Relaxed structures: Lu2PdAg

In Lu2PdAg, every Lu atom was replaced by Mg, Y, Er or Hf. Each began in the structure of Lu2PdAg, and the atoms and the lattice relaxed within its symmetry.

Lu2PdAg (P4/mmm), relaxed in PBEsol (our DFT code):
{"group": "P4/mmm", "cell": {"a": 3.435, "c": 6.949}, "sites": [["Ag", "1d", 0.5, 0.5, 0.5], ["Lu", "2g", 0, 0, 0.2397], ["Pd", "1c", 0.5, 0.5, 0]]}

Lu2PdAg (P4/mmm), relaxed in OFR2 (VASP):
{"group": "P4/mmm", "cell": {"a": 3.438, "c": 6.952}, "sites": [["Ag", "1d", 0.5, 0.5, 0.5], ["Lu", "2g", 0, 0, 0.2401], ["Pd", "1c", 0.5, 0.5, 0]]}

Lu2PdAg (P4/mmm), relaxed in rev-vdW-DF2 (CP2K):
{"group": "P4/mmm", "cell": {"a": 3.463, "c": 6.993}, "sites": [["Ag", "1d", 0.5, 0.5, 0.5], ["Lu", "2g", 0, 0, 0.2386], ["Pd", "1c", 0.5, 0.5, 0]]}

Mg2PdAg (P4/mmm), relaxed in PBEsol (our DFT code):
{"group": "P4/mmm", "cell": {"a": 3.187, "c": 6.545}, "sites": [["Ag", "1d", 0.5, 0.5, 0.5], ["Mg", "2g", 0, 0, 0.2339], ["Pd", "1c", 0.5, 0.5, 0]]}

Mg2PdAg (P4/mmm), relaxed in r2SCAN (VASP):
{"group": "P4/mmm", "cell": {"a": 3.199, "c": 6.574}, "sites": [["Ag", "1d", 0.5, 0.5, 0.5], ["Mg", "2g", 0, 0, 0.2329], ["Pd", "1c", 0.5, 0.5, 0]]}

Mg2PdAg (P4/mmm), relaxed in OFR2 (VASP):
{"group": "P4/mmm", "cell": {"a": 3.178, "c": 6.532}, "sites": [["Ag", "1d", 0.5, 0.5, 0.5], ["Mg", "2g", 0, 0, 0.2339], ["Pd", "1c", 0.5, 0.5, 0]]}

Y2PdAg (P4/mmm), relaxed in r2SCAN (VASP):
{"group": "P4/mmm", "cell": {"a": 3.555, "c": 7.157}, "sites": [["Ag", "1d", 0.5, 0.5, 0.5], ["Pd", "1c", 0.5, 0.5, 0], ["Y", "2g", 0, 0, 0.2401]]}

Y2PdAg (P4/mmm), relaxed in OFR2 (VASP):
{"group": "P4/mmm", "cell": {"a": 3.525, "c": 7.09}, "sites": [["Ag", "1d", 0.5, 0.5, 0.5], ["Pd", "1c", 0.5, 0.5, 0], ["Y", "2g", 0, 0, 0.2402]]}

Hf2PdAg (P4/mmm), relaxed in r2SCAN (VASP):
{"group": "P4/mmm", "cell": {"a": 3.33, "c": 6.749}, "sites": [["Ag", "1d", 0.5, 0.5, 0.5], ["Hf", "2g", 0, 0, 0.24], ["Pd", "1c", 0.5, 0.5, 0]]}

Hf2PdAg (P4/mmm), relaxed in OFR2 (VASP):
{"group": "P4/mmm", "cell": {"a": 3.276, "c": 6.832}, "sites": [["Ag", "1d", 0.5, 0.5, 0.5], ["Hf", "2g", 0, 0, 0.2386], ["Pd", "1c", 0.5, 0.5, 0]]}

Hf2PdAg (P4/mmm), relaxed in HSE06 (our DFT code):
{"group": "P4/mmm", "cell": {"a": 3.339, "c": 6.829}, "sites": [["Ag", "1d", 0.5, 0.5, 0.5], ["Hf", "2g", 0, 0, 0.2382], ["Pd", "1c", 0.5, 0.5, 0]]}

Hf2PdAg (P4/mmm), relaxed in rev-vdW-DF2 (CP2K):
{"group": "P4/mmm", "cell": {"a": 3.3, "c": 6.911}, "sites": [["Ag", "1d", 0.5, 0.5, 0.5], ["Hf", "2g", 0, 0, 0.2376], ["Pd", "1c", 0.5, 0.5, 0]]}

Hf2PdAg (P4/mmm), held on the lattice of Lu2PdAg, relaxed in PBEsol (our DFT code):
{"group": "P4/mmm", "cell": {"a": 3.435, "c": 6.949}, "sites": [["Ag", "1d", 0.5, 0.5, 0.5], ["Hf", "2g", 0, 0, 0.2367], ["Pd", "1c", 0.5, 0.5, 0]]}

Hf2PdAg (P4/mmm), held on the lattice of Lu2PdAg, relaxed in r2SCAN (VASP):
{"group": "P4/mmm", "cell": {"a": 3.469, "c": 7.021}, "sites": [["Ag", "1d", 0.5, 0.5, 0.5], ["Hf", "2g", 0, 0, 0.2368], ["Pd", "1c", 0.5, 0.5, 0]]}

Hf2PdAg (P4/mmm), held on the lattice of Lu2PdAg, relaxed in OFR2 (VASP):
{"group": "P4/mmm", "cell": {"a": 3.438, "c": 6.951}, "sites": [["Ag", "1d", 0.5, 0.5, 0.5], ["Hf", "2g", 0, 0, 0.2369], ["Pd", "1c", 0.5, 0.5, 0]]}
